Relaxed surfaces of ReAu11Sb12Bi6Te6 (P3)

Miller indices refer to the conventional cell with roughly a = 9.7 Å, c = 11.7 Å. A slab's termination, or an adsorbate's site, needn't be the most stable one. Unless it was free, the lattice is the bulk crystal's, which may come from another functional.

A (0001) slab (11 Au, 6 Bi, 1 Re, 12 Sb and 6 Te atoms), relaxed in r2SCAN with the first 12 atoms held:
36
Lattice="9.7097 0 0 -4.8548 8.4088 0 0 0 25.041" pbc="T T F"
Sb -1.194 3.517 11.188
Sb 2.406 5.617 11.188
Sb -1.212 7.684 11.188
Sb 1.058 2.041 12.181
Sb -3.616 6.472 12.181
Sb 2.558 8.304 12.181
Te 4.855 2.803 13.034
Re 0 0 13.538
Au 4.882 0.021 13.54
Au 2.432 4.171 13.54
Au 7.251 4.217 13.54
Bi 0 5.606 14.03
Te 3.399 0.427 7.417
Te 7.64 2.73 7.417
Te 3.525 5.251 7.417
Bi 1.174 3.596 8.202
Bi -2.327 5.594 8.202
Bi 1.153 7.628 8.202
Te 0 0 9.02
Au 7.346 1.316 9.819
Au 2.322 1.389 9.819
Au 4.897 5.704 9.819
Au 0 5.606 9.864
Bi 4.855 2.803 10.022
Sb 2.39 0.307 14.825
Sb 8.249 1.916 14.825
Sb 3.925 6.186 14.825
Sb 5.959 0.485 16.044
Sb 2.295 3.006 16.044
Sb 6.311 4.918 16.044
Bi 0 0 16.606
Au -0.38 3.527 16.655
Au 1.991 6.316 16.655
Au -1.61 6.975 16.655
Au 4.855 2.803 16.767
Te 0 5.606 18.294

A (0001) slab (22 Au, 12 Bi, 2 Re, 24 Sb and 12 Te atoms), relaxed in r2SCAN with the first 34 atoms held:
72
Lattice="9.7097 0 0 0 16.8177 0 0 0 26.1785" pbc="T T F"
Au 2.403 1.355 10.961
Au 7.335 1.404 10.961
Au 0 5.606 10.96
Au 4.827 5.65 10.961
Au 2.48 9.812 10.961
Au 7.258 9.764 10.961
Au 4.855 14.015 10.96
Au 9.682 14.059 10.961
Bi 4.855 2.803 11.223
Bi 0 11.212 11.223
Sb 8.516 3.517 12.326
Sb 2.406 5.617 12.326
Sb 8.497 7.684 12.326
Sb 3.661 11.925 12.326
Sb 7.261 14.025 12.326
Sb 3.642 16.093 12.326
Sb 1.058 2.041 13.319
Sb 6.094 6.472 13.319
Sb 2.558 8.304 13.319
Sb 5.913 10.45 13.319
Sb 1.239 14.881 13.319
Sb 7.413 16.713 13.319
Te 4.855 2.803 14.171
Te 0 11.212 14.171
Re 0 0 14.676
Au 4.882 0.021 14.678
Au 2.432 4.171 14.678
Au 7.251 4.217 14.678
Au 0.027 8.43 14.678
Re 4.855 8.409 14.676
Au 2.396 12.626 14.678
Au 7.287 12.58 14.678
Bi 0 5.606 15.168
Bi 4.855 14.015 15.168
Bi 9.635 0.17 7.699
Te 7.434 2.116 8.209
Te 8.302 14.303 8.314
Te 3.182 0.488 8.385
Te 3.529 5.188 8.536
Te 8.093 8.481 8.581
Te 3.123 11.191 8.556
Bi 1.282 3.545 9.341
Bi 7.409 5.634 9.314
Bi 1.203 7.592 9.312
Bi 5.94 11.98 9.33
Bi 2.515 14.03 9.316
Bi 5.936 16.134 9.329
Te 4.818 8.394 10.235
Te 0.031 0.039 10.591
Sb 3.964 6.165 15.972
Sb 7.243 8.743 15.971
Sb 3.401 10.329 15.955
Sb 2.246 0.212 16.07
Sb 8.385 1.806 16.09
Sb 8.763 14.778 16.081
Sb 5.958 0.48 17.169
Sb 2.23 2.979 17.167
Sb 6.393 4.832 17.191
Sb 1.124 8.884 17.169
Sb 7.181 11.474 17.175
Sb 1.42 13.389 17.161
Bi 4.847 8.399 17.725
Au 9.303 3.584 17.8
Au 1.986 6.285 17.757
Au 8.076 7.007 17.8
Au 4.473 11.94 17.779
Au 6.783 14.718 17.812
Au 3.27 15.334 17.808
Au 4.8 2.789 17.866
Au 0.039 11.221 17.882
Te 9.707 5.661 19.435
Te 4.84 13.966 19.479

A (10-11) slab (22 Au, 12 Bi, 2 Re, 24 Sb and 12 Te atoms), relaxed in r2SCAN with the first 36 atoms held:
72
Lattice="9.7097 0 0 4.8548 14.3746 0 0 0 26.5762" pbc="T T F"
Sb 8.628 9.376 10.585
Bi 9.71 12.889 10.607
Bi 9.71 3.368 10.652
Sb 3.661 4.68 10.718
Bi 4.855 8.207 10.686
Te 13.336 14.217 10.711
Au 2.396 6.997 11.526
Au 7.265 11.671 11.465
Au 12.151 11.668 11.469
Au 2.48 2.337 11.634
Au 7.287 6.97 11.564
Au 7.258 2.309 11.673
Te 4.855 0.921 12.343
Te 9.71 5.759 12.377
Sb 10.911 9.339 12.357
Te 4.855 10.595 12.409
Bi 6.068 14.205 12.417
Sb 5.913 4.622 12.496
Sb 7.281 8.096 14.08
Te 8.496 11.772 14.1
Bi 12.135 12.972 14.126
Sb 8.497 2.199 14.158
Sb 2.558 3.367 14.236
Sb 3.631 6.792 14.167
Au 9.71 9.179 14.843
Re 4.855 4.529 14.945
Au 9.737 4.543 14.93
Au 4.858 9.226 14.855
Au 4.855 14.25 15.045
Au 9.682 14.277 15.01
Sb 6.094 2.296 15.722
Sb 7.16 5.697 15.686
Sb 2.406 0.989 15.835
Sb 10.936 6.878 15.768
Te 12.152 10.527 15.826
Bi 6.072 11.744 15.83
Sb 12.528 13.397 7.129
Te 8.918 2.637 7.262
Sb 7.772 8.751 7.304
Sb 4.085 7.42 7.384
Sb 9.016 12.026 7.44
Bi 2.819 3.998 7.539
Au 0.27 0.118 8.082
Au 5.342 0.079 8.102
Au 5.231 9.767 8.152
Au 10.017 5.067 8.284
Au 5.238 5.151 8.396
Re 9.935 9.772 8.466
Sb 12.373 10.917 8.578
Sb 6.407 12.126 8.708
Te 2.787 1.26 8.752
Bi 6.437 2.584 8.841
Sb 7.605 6.291 8.832
Sb 11.251 7.468 8.779
Sb 4.002 4.642 17.531
Bi 5.047 8.191 17.625
Bi 9.964 3.516 17.716
Sb 13.654 14.288 17.717
Te 8.755 9.449 17.801
Bi 9.975 13.129 17.759
Au 7.459 2.285 18.208
Au 7.671 6.865 18.185
Au 2.562 6.989 18.217
Au 2.834 2.207 18.271
Au 7.471 11.893 18.409
Au 12.483 11.897 18.378
Sb 6.464 4.651 19.145
Sb 6.461 14.289 19.166
Bi 11.318 9.459 19.314
Te 5.063 10.614 19.323
Te 5.154 1.16 19.425
Te 9.982 5.867 19.462

A (10-10) slab (22 Au, 12 Bi, 2 Re, 24 Sb and 12 Te atoms), relaxed in r2SCAN with the first 34 atoms held:
72
Lattice="9.7097 0 0 0 11.6585 0 0 0 30.59" pbc="T T F"
Bi 0 0.482 12.104
Te 0 3.427 12.104
Bi 7.28 6.359 12.106
Au 0 7.934 12.104
Au 4.827 7.935 12.06
Sb 2.406 9.299 12.093
Sb 6.057 2.377 12.797
Te 3.641 5.371 12.788
Au 2.432 11.651 13.539
Au 7.251 11.651 13.493
Bi 1.217 6.359 14.207
Sb 8.516 9.299 14.193
Sb 2.427 2.377 14.921
Au 0.003 3.747 14.889
Au 4.855 3.702 14.907
Te 7.297 5.371 14.916
Bi 4.855 8.196 14.907
Te 4.855 11.144 14.907
Sb 1.058 10.292 15.669
Sb 8.486 1.371 15.755
Au 7.335 7.935 16.306
Au 2.403 7.935 16.355
Sb 6.081 2.377 17.003
Te 3.626 5.371 17.018
Sb 2.305 1.371 17.628
Bi 0 4.233 17.71
Te 0 7.2 17.71
Re 0 11.649 17.71
Au 4.882 11.651 17.689
Sb 7.413 10.292 17.814
Bi 6.068 6.359 18.408
Sb 3.642 9.299 18.434
Au 2.442 3.747 19.123
Au 7.265 3.747 19.118
Te 4.786 6.207 7.382
Sb 3.778 1.621 7.471
Sb 5.247 9.644 7.883
Sb 1.217 2.351 8.525
Au 3.116 8.001 8.462
Au 6.856 7.569 8.589
Te 8.471 5.357 8.661
Sb 7.244 1.206 9.176
Bi 4.69 3.858 9.176
Au 0.033 11.64 9.294
Re 4.919 0.101 9.398
Sb 2.503 10.394 9.423
Sb 8.487 9.231 9.945
Bi 1.225 6.355 9.956
Au 7.285 3.7 10.633
Au 2.338 3.741 10.704
Sb 6.149 10.253 11.273
Sb 3.748 1.35 11.44
Sb 1.181 10.194 19.54
Sb 8.699 1.465 19.667
Te 4.865 3.326 20.456
Au 0.02 7.885 20.472
Au 4.837 7.972 20.518
Bi 4.939 0.386 20.605
Sb 7.319 9.379 20.63
Bi 2.511 6.265 20.71
Sb 1.295 2.31 21.146
Te 8.381 5.569 21.22
Au 2.377 11.549 21.71
Au 7.568 0.251 21.928
Bi 6.196 6.806 22.735
Sb 3.635 9.324 22.711
Au 0.069 3.822 22.999
Au 5.303 4.129 23.067
Bi 0.927 8.254 23.158
Te 0.163 11.161 23.366
Sb 7.479 2.567 23.475
Te 2.501 5.173 23.453

A (20-21) slab (33 Au, 18 Bi, 3 Re, 36 Sb and 18 Te atoms), relaxed in r2SCAN with the first 36 atoms held:
108
Lattice="9.7097 0 0 4.8548 24.787 0 0 0 25.9441" pbc="T T F"
Sb 7.413 20.613 11.215
Sb 3.661 7.088 11.427
Te 4.855 13.24 11.425
Sb 13.352 19.469 11.461
Au 2.396 9.538 11.566
Au 7.287 9.522 11.61
Au 4.882 21.934 11.558
Re 9.71 21.925 11.577
Bi 9.71 5.808 11.724
Sb 10.911 12.018 11.72
Sb 6.081 24.411 11.722
Sb 12.015 23.252 11.968
Bi 12.135 15.998 12.422
Te 9.71 8.582 12.724
Te 8.496 14.837 12.727
Te 8.481 2.434 12.751
Au 9.682 17.495 12.912
Sb 10.948 19.992 12.939
Bi 4.855 1.129 13.016
Au 2.48 5.088 12.952
Au 7.258 5.071 12.997
Au 4.855 17.479 12.953
Sb 5.913 7.521 13.152
Sb 7.261 18.767 13.407
Sb 7.281 11.297 13.719
Te 4.855 3.921 14.023
Sb 8.628 22.533 13.962
Au 2.41 0.194 14.176
Au 7.296 0.193 14.181
Sb 3.631 10.067 14.161
Au 9.71 12.548 14.155
Au 4.858 12.596 14.153
Bi 1.213 2.893 14.394
Bi 6.072 15.285 14.397
Bi 4.855 21.437 14.381
Te 12.152 14.115 14.729
Sb 7.088 10.791 6.644
Sb 3.919 8.666 7.425
Bi 8.569 13.313 7.355
Sb 5.399 13.843 7.398
Bi 4.359 19.169 7.382
Te 3.357 2.174 7.546
Te 13.877 22.114 7.46
Sb 7.712 20.824 7.557
Au 4.478 11.317 7.653
Sb 0.877 0.839 7.944
Sb 11.391 12.034 8.039
Re 9.229 10.455 8.104
Au 6.605 23.115 8.411
Te 8.604 4.011 8.62
Bi 2.926 5.073 8.555
Te 3.474 15.805 8.638
Au 9.981 6.36 8.919
Sb 11.17 8.798 8.949
Au 5.281 7 9.082
Sb 7.855 8.244 9.092
Au 12.048 18.493 9.162
Au 6.472 19.059 9.157
Sb 9.997 20.484 9.332
Au 12.013 22.287 9.386
Sb 7.238 0.382 9.744
Au 6.937 13.685 9.675
Au 4.828 1.659 10.026
Te 9.605 17.614 10.039
Au 11.984 13.83 10.108
Bi 6.199 4.455 10.233
Sb 8.497 23.874 10.197
Au 9.682 1.728 10.33
Sb 8.498 11.579 10.307
Bi 5.833 16.61 10.335
Bi 4.817 10.421 10.413
Te 2.459 3.242 10.845
Sb 2.549 6.732 15.189
Te 4.878 24.261 15.21
Au 9.716 8.037 15.543
Sb 3.82 18.18 15.509
Au 12.067 20.502 15.504
Au 7.338 20.629 15.546
Sb 8.396 5.59 15.559
Re 4.856 8.123 15.564
Sb 10.894 22.938 15.596
Sb 10.761 10.619 15.774
Bi 9.885 16.86 15.754
Sb 7.222 9.406 15.895
Bi 7.072 2.081 16.64
Sb 5.853 6.044 16.778
Au 7.574 15.61 16.764
Au 12.453 16.085 16.816
Te 9.718 19.57 16.818
Au 9.532 3.471 16.878
Au 8.073 11.684 17.041
Bi 5.285 12.515 17.033
Te 3.331 1.271 17.223
Au 4.627 3.684 17.164
Sb 5.866 19.143 17.333
Sb 2.118 4.924 17.41
Sb 3.622 9.109 17.71
Au 2.675 11.634 17.682
Au 9.53 23.731 17.741
Sb 7.237 22.248 17.832
Au 4.774 23.48 17.921
Sb 13.399 20.95 17.956
Te 5.117 15.283 18.053
Bi 10.785 7.657 18.171
Te 8.751 13.844 18.462
Bi 0.726 1.401 18.569
Bi 11.656 14.112 18.666
Te 12.067 24.725 18.682

A (0001) slab with CO2H added as an adsorbate (11 Au, 6 Bi, 1 C, 1 H, 2 O, 1 Re, 12 Sb and 6 Te atoms), relaxed in r2SCAN with the first 24 atoms held:
40
Lattice="9.7097 0 0 -4.8548 8.4088 0 0 0 25.041" pbc="T T F"
Te 3.399 0.427 6.167
Te 7.64 2.73 6.167
Te 3.525 5.251 6.167
Bi 1.174 3.596 6.952
Bi -2.327 5.594 6.952
Bi 1.153 7.628 6.952
Te 0 0 7.77
Au 7.346 1.316 8.569
Au 2.322 1.389 8.569
Au 0 5.606 8.614
Au 4.897 5.704 8.569
Bi 4.855 2.803 8.772
Sb -1.194 3.517 9.938
Sb 2.406 5.617 9.938
Sb -1.212 7.684 9.938
Sb 1.058 2.041 10.931
Sb -3.616 6.472 10.931
Sb 2.558 8.304 10.931
Te 4.855 2.803 11.784
Re 0 0 12.288
Au 4.882 0.021 12.29
Au 2.432 4.171 12.29
Au 7.251 4.217 12.29
Bi 0 5.606 12.78
Sb 2.425 0.394 13.54
Sb 3.864 6.209 13.529
Sb 8.297 1.899 13.601
Sb 6.032 0.439 14.748
Sb 6.07 4.796 14.729
Sb 2.119 3.331 14.869
Au 1.883 6.209 15.305
Au 4.646 2.591 15.414
Au -1.901 6.823 15.415
Bi -4.58 8.237 15.421
Au -0.318 2.938 15.931
Te -0.1 5.543 16.945
C 7.934 2.234 17.263
O 7.843 1.063 17.565
O 7.153 3.164 17.851
H 6.574 2.69 18.475

A (0001) slab with CO2H added as an adsorbate (11 Au, 6 Bi, 1 C, 1 H, 2 O, 1 Re, 12 Sb and 6 Te atoms), relaxed in r2SCAN with the first 24 atoms held:
40
Lattice="9.7097 0 0 -4.8548 8.4088 0 0 0 25.041" pbc="T T F"
Te 0 5.606 5.497
Au 4.855 2.803 7.024
Au -0.38 3.527 7.136
Au 1.991 6.316 7.136
Au -1.61 6.975 7.136
Bi 0 0 7.185
Sb 5.959 0.485 7.747
Sb 2.295 3.006 7.747
Sb 6.311 4.918 7.747
Sb 2.39 0.307 8.966
Sb 8.249 1.916 8.966
Sb 3.925 6.186 8.966
Bi 0 5.606 9.761
Re 0 0 10.253
Au 4.882 0.021 10.251
Au 2.432 4.171 10.251
Au 7.251 4.217 10.251
Te 4.855 2.803 10.757
Sb 1.058 2.041 11.61
Sb -3.616 6.472 11.61
Sb 2.558 8.304 11.61
Sb -1.194 3.517 12.603
Sb 2.406 5.617 12.603
Sb -1.212 7.684 12.603
Au 7.331 1.342 13.896
Bi 4.862 3.041 13.858
Au 2.441 1.443 13.957
Au 0.037 5.595 13.969
Au 4.82 5.947 13.984
Te 0.065 0.176 14.814
Bi 1.344 3.644 15.612
Bi 1.239 7.665 15.574
Bi -2.131 5.702 15.777
Te 6.853 2.641 16.276
Te 3.383 0.355 16.363
Te 3.532 5.415 16.39
C -1.01 5.405 17.837
O 0.165 5.179 18.006
O -1.876 5.524 18.857
H -1.38 5.388 19.684

A (0001) slab with CO2H added as an adsorbate (11 Au, 6 Bi, 1 C, 1 H, 2 O, 1 Re, 12 Sb and 6 Te atoms), relaxed in r2SCAN with the first 24 atoms held:
40
Lattice="9.7097 0 0 -4.8548 8.4088 0 0 0 25.041" pbc="T T F"
Te 0 5.606 5.497
Au 4.855 2.803 7.024
Au -0.38 3.527 7.136
Au 1.991 6.316 7.136
Au -1.61 6.975 7.136
Bi 0 0 7.185
Sb 5.959 0.485 7.747
Sb 2.295 3.006 7.747
Sb 6.311 4.918 7.747
Sb 2.39 0.307 8.966
Sb 8.249 1.916 8.966
Sb 3.925 6.186 8.966
Bi 0 5.606 9.761
Re 0 0 10.253
Au 4.882 0.021 10.251
Au 2.432 4.171 10.251
Au 7.251 4.217 10.251
Te 4.855 2.803 10.757
Sb 1.058 2.041 11.61
Sb -3.616 6.472 11.61
Sb 2.558 8.304 11.61
Sb -1.194 3.517 12.603
Sb 2.406 5.617 12.603
Sb -1.212 7.684 12.603
Bi 4.664 2.745 13.831
Au 7.252 1.414 13.943
Au 4.883 5.704 13.921
Au 2.175 1.222 13.977
Au -0.006 5.643 13.956
Te 4.699 8.388 14.816
Bi -2.353 5.647 15.619
Bi 1.04 7.798 15.559
Bi 1.003 3.801 15.856
Te 4.017 4.612 16.328
Te 3.261 0.362 16.377
Te 7.719 2.733 16.352
C 0.434 5.162 17.751
O -0.707 5.524 17.937
H 2.248 5.215 18.293
O 1.378 5.49 18.637

A (0001) slab (11 Au, 6 Bi, 1 Re, 12 Sb and 6 Te atoms), relaxed in r2SCAN with the first 24 atoms held:
36
Lattice="9.7097 0 0 -4.8548 8.4088 0 0 0 25.041" pbc="T T F"
Te 3.399 0.427 6.167
Te 7.64 2.73 6.167
Te 3.525 5.251 6.167
Bi 1.174 3.596 6.952
Bi -2.327 5.594 6.952
Bi 1.153 7.628 6.952
Te 0 0 7.77
Au 7.346 1.316 8.569
Au 2.322 1.389 8.569
Au 0 5.606 8.614
Au 4.897 5.704 8.569
Bi 4.855 2.803 8.772
Sb -1.194 3.517 9.938
Sb 2.406 5.617 9.938
Sb -1.212 7.684 9.938
Sb 1.058 2.041 10.931
Sb -3.616 6.472 10.931
Sb 2.558 8.304 10.931
Te 4.855 2.803 11.784
Re 0 0 12.288
Au 4.882 0.021 12.29
Au 2.432 4.171 12.29
Au 7.251 4.217 12.29
Bi 0 5.606 12.78
Sb 2.413 0.27 13.544
Sb 8.114 1.856 13.513
Sb 3.897 6.216 13.59
Sb 2.415 2.978 14.796
Sb 6.269 4.985 14.761
Sb 5.85 0.324 14.851
Au -1.53 6.918 15.322
Bi 0.075 0.295 15.374
Au 1.961 6.158 15.393
Au 4.989 2.778 15.505
Au -0.304 3.186 15.539
Te -0.059 5.42 16.991

A (0001) slab with CO2H added as an adsorbate (11 Au, 6 Bi, 1 C, 1 H, 2 O, 1 Re, 12 Sb and 6 Te atoms), relaxed in r2SCAN with the first 24 atoms held:
40
Lattice="9.7097 0 0 -4.8548 8.4088 0 0 0 25.041" pbc="T T F"
Te 0 5.606 5.497
Au 4.855 2.803 7.024
Au -0.38 3.527 7.136
Au 1.991 6.316 7.136
Au -1.61 6.975 7.136
Bi 0 0 7.185
Sb 5.959 0.485 7.747
Sb 2.295 3.006 7.747
Sb 6.311 4.918 7.747
Sb 2.39 0.307 8.966
Sb 8.249 1.916 8.966
Sb 3.925 6.186 8.966
Bi 0 5.606 9.761
Re 0 0 10.253
Au 4.882 0.021 10.251
Au 2.432 4.171 10.251
Au 7.251 4.217 10.251
Te 4.855 2.803 10.757
Sb 1.058 2.041 11.61
Sb -3.616 6.472 11.61
Sb 2.558 8.304 11.61
Sb -1.194 3.517 12.603
Sb 2.406 5.617 12.603
Sb -1.212 7.684 12.603
Bi 4.911 2.805 13.76
Au 7.405 1.309 13.947
Au 0.022 5.58 13.948
Au 4.89 5.699 13.948
Au 2.358 1.369 13.95
Te 4.87 8.357 14.772
Bi 1.234 3.529 15.563
Bi -2.184 5.59 15.716
Bi 1.15 7.448 15.749
Te 7.708 2.608 16.342
Te 3.57 5.231 16.339
Te 3.334 0.374 16.356
O -1.233 5.504 17.914
O 0.745 6.612 17.926
C -0.206 5.978 18.453
H -0.112 5.809 19.538

A (0001) slab with CO2H added as an adsorbate (11 Au, 6 Bi, 1 C, 1 H, 2 O, 1 Re, 12 Sb and 6 Te atoms), relaxed in r2SCAN with the first 24 atoms held:
40
Lattice="9.7097 0 0 -4.8548 8.4088 0 0 0 25.041" pbc="T T F"
Te 0 5.606 5.497
Au 4.855 2.803 7.024
Au -0.38 3.527 7.136
Au 1.991 6.316 7.136
Au -1.61 6.975 7.136
Bi 0 0 7.185
Sb 5.959 0.485 7.747
Sb 2.295 3.006 7.747
Sb 6.311 4.918 7.747
Sb 2.39 0.307 8.966
Sb 8.249 1.916 8.966
Sb 3.925 6.186 8.966
Bi 0 5.606 9.761
Re 0 0 10.253
Au 4.882 0.021 10.251
Au 2.432 4.171 10.251
Au 7.251 4.217 10.251
Te 4.855 2.803 10.757
Sb 1.058 2.041 11.61
Sb -3.616 6.472 11.61
Sb 2.558 8.304 11.61
Sb -1.194 3.517 12.603
Sb 2.406 5.617 12.603
Sb -1.212 7.684 12.603
Au 7.309 1.332 13.906
Bi 4.861 2.99 13.857
Au 0.016 5.589 13.937
Au 2.396 1.424 13.963
Au 4.833 5.896 14.002
Te 0.018 0.133 14.82
Bi 1.259 3.625 15.601
Bi 1.187 7.616 15.57
Bi -2.227 5.686 15.723
Te 3.332 0.328 16.348
Te 6.891 2.657 16.276
Te 3.461 5.363 16.391
O -0.725 5.485 17.57
O -2.834 5.657 18.215
C -1.625 5.537 18.471
H -1.289 5.471 19.516

A (0001) slab (11 Au, 6 Bi, 1 Re, 12 Sb and 6 Te atoms), relaxed in HSE06+D4 with the first 24 atoms held:
36
Lattice="9.7097 0 0 -4.8548 8.4088 0 0 0 25.041" pbc="T T F"
Te 3.399 0.427 6.167
Te 7.64 2.73 6.167
Te 3.525 5.251 6.167
Bi 1.174 3.596 6.952
Bi -2.327 5.594 6.952
Bi 1.153 7.628 6.952
Te 0 0 7.77
Au 7.346 1.316 8.569
Au 2.322 1.389 8.569
Au 0 5.606 8.614
Au 4.897 5.704 8.569
Bi 4.855 2.803 8.772
Sb -1.194 3.517 9.938
Sb 2.406 5.617 9.938
Sb -1.212 7.684 9.938
Sb 1.058 2.041 10.931
Sb -3.616 6.472 10.931
Sb 2.558 8.304 10.931
Te 4.855 2.803 11.784
Re 0 0 12.288
Au 4.882 0.021 12.29
Au 2.432 4.171 12.29
Au 7.251 4.217 12.29
Bi 0 5.606 12.78
Sb 8.191 1.921 13.427
Sb 2.42 0.207 13.453
Sb 3.867 6.213 13.495
Sb 6.06 0.491 14.727
Sb 2.4 2.803 14.696
Sb 6.152 4.961 14.691
Bi 0.036 0.233 15.28
Au 1.954 6.273 15.302
Au -1.645 6.857 15.255
Au -0.252 3.204 15.447
Au 4.926 2.766 15.481
Te -0.048 5.456 16.842

A (0001) slab with CO2H added as an adsorbate (11 Au, 6 Bi, 1 C, 1 H, 2 O, 1 Re, 12 Sb and 6 Te atoms), relaxed in HSE06+D4 with the first 24 atoms held:
40
Lattice="9.7097 0 0 -4.8548 8.4088 0 0 0 25.041" pbc="T T F"
Te 3.399 0.427 6.167
Te 7.64 2.73 6.167
Te 3.525 5.251 6.167
Bi 1.174 3.596 6.952
Bi -2.327 5.594 6.952
Bi 1.153 7.628 6.952
Te 0 0 7.77
Au 7.346 1.316 8.569
Au 2.322 1.389 8.569
Au 0 5.606 8.614
Au 4.897 5.704 8.569
Bi 4.855 2.803 8.772
Sb -1.194 3.517 9.938
Sb 2.406 5.617 9.938
Sb -1.212 7.684 9.938
Sb 1.058 2.041 10.931
Sb -3.616 6.472 10.931
Sb 2.558 8.304 10.931
Te 4.855 2.803 11.784
Re 0 0 12.288
Au 4.882 0.021 12.29
Au 2.432 4.171 12.29
Au 7.251 4.217 12.29
Bi 0 5.606 12.78
Sb 3.868 6.195 13.449
Sb 2.411 0.368 13.477
Sb 8.281 1.908 13.508
Sb 6.035 0.52 14.701
Sb 2.12 3.051 14.711
Sb 6.052 4.846 14.671
Au 1.943 6.297 15.226
Au -1.871 6.853 15.31
Bi -4.668 8.249 15.32
Au 4.67 2.668 15.384
Au -0.306 2.921 15.799
Te -0.054 5.515 16.726
C 7.908 2.321 17.14
O 7.7 1.161 17.411
O 7.24 3.296 17.772
H 6.638 2.866 18.401

A (0001) slab (11 Au, 6 Bi, 1 Re, 12 Sb and 6 Te atoms), relaxed in HSE06+D4 with the first 24 atoms held:
36
Lattice="9.7097 0 0 -4.8548 8.4088 0 0 0 25.041" pbc="T T F"
Te 0 5.606 5.497
Au 4.855 2.803 7.024
Au -0.38 3.527 7.136
Au 1.991 6.316 7.136
Au -1.61 6.975 7.136
Bi 0 0 7.185
Sb 5.959 0.485 7.747
Sb 2.295 3.006 7.747
Sb 6.311 4.918 7.747
Sb 2.39 0.307 8.966
Sb 8.249 1.916 8.966
Sb 3.925 6.186 8.966
Bi 0 5.606 9.761
Re 0 0 10.253
Au 4.882 0.021 10.251
Au 2.432 4.171 10.251
Au 7.251 4.217 10.251
Te 4.855 2.803 10.757
Sb 1.058 2.041 11.61
Sb -3.616 6.472 11.61
Sb 2.558 8.304 11.61
Sb -1.194 3.517 12.603
Sb 2.406 5.617 12.603
Sb -1.212 7.684 12.603
Bi 4.855 2.803 13.737
Au 7.337 1.326 13.881
Au 2.335 1.391 13.881
Au 0 5.606 13.889
Au 4.892 5.691 13.881
Te 0 0 14.614
Bi 1.267 3.588 15.49
Bi -2.381 5.517 15.49
Bi 1.114 7.712 15.49
Te 3.465 0.576 16.252
Te 7.478 2.712 16.252
Te 3.622 5.12 16.252

A (0001) slab with CO2H added as an adsorbate (11 Au, 6 Bi, 1 C, 1 H, 2 O, 1 Re, 12 Sb and 6 Te atoms), relaxed in HSE06+D4 with the first 24 atoms held:
40
Lattice="9.7097 0 0 -4.8548 8.4088 0 0 0 25.041" pbc="T T F"
Te 0 5.606 5.497
Au 4.855 2.803 7.024
Au -0.38 3.527 7.136
Au 1.991 6.316 7.136
Au -1.61 6.975 7.136
Bi 0 0 7.185
Sb 5.959 0.485 7.747
Sb 2.295 3.006 7.747
Sb 6.311 4.918 7.747
Sb 2.39 0.307 8.966
Sb 8.249 1.916 8.966
Sb 3.925 6.186 8.966
Bi 0 5.606 9.761
Re 0 0 10.253
Au 4.882 0.021 10.251
Au 2.432 4.171 10.251
Au 7.251 4.217 10.251
Te 4.855 2.803 10.757
Sb 1.058 2.041 11.61
Sb -3.616 6.472 11.61
Sb 2.558 8.304 11.61
Sb -1.194 3.517 12.603
Sb 2.406 5.617 12.603
Sb -1.212 7.684 12.603
Bi 4.755 2.844 13.784
Au 2.289 1.331 13.899
Au 7.321 1.386 13.88
Au 0.023 5.652 13.903
Au 4.893 5.715 13.862
Te 4.858 8.369 14.624
Bi 1.147 7.794 15.478
Bi 1.189 3.697 15.556
Bi -2.125 5.611 15.733
Te 3.422 0.462 16.24
Te 3.894 4.866 16.236
Te 7.839 2.667 16.263
O 0.841 4.5 17.765
O -1.041 5.742 17.799
C -0.037 5.194 18.312
H 0.086 5.362 19.395
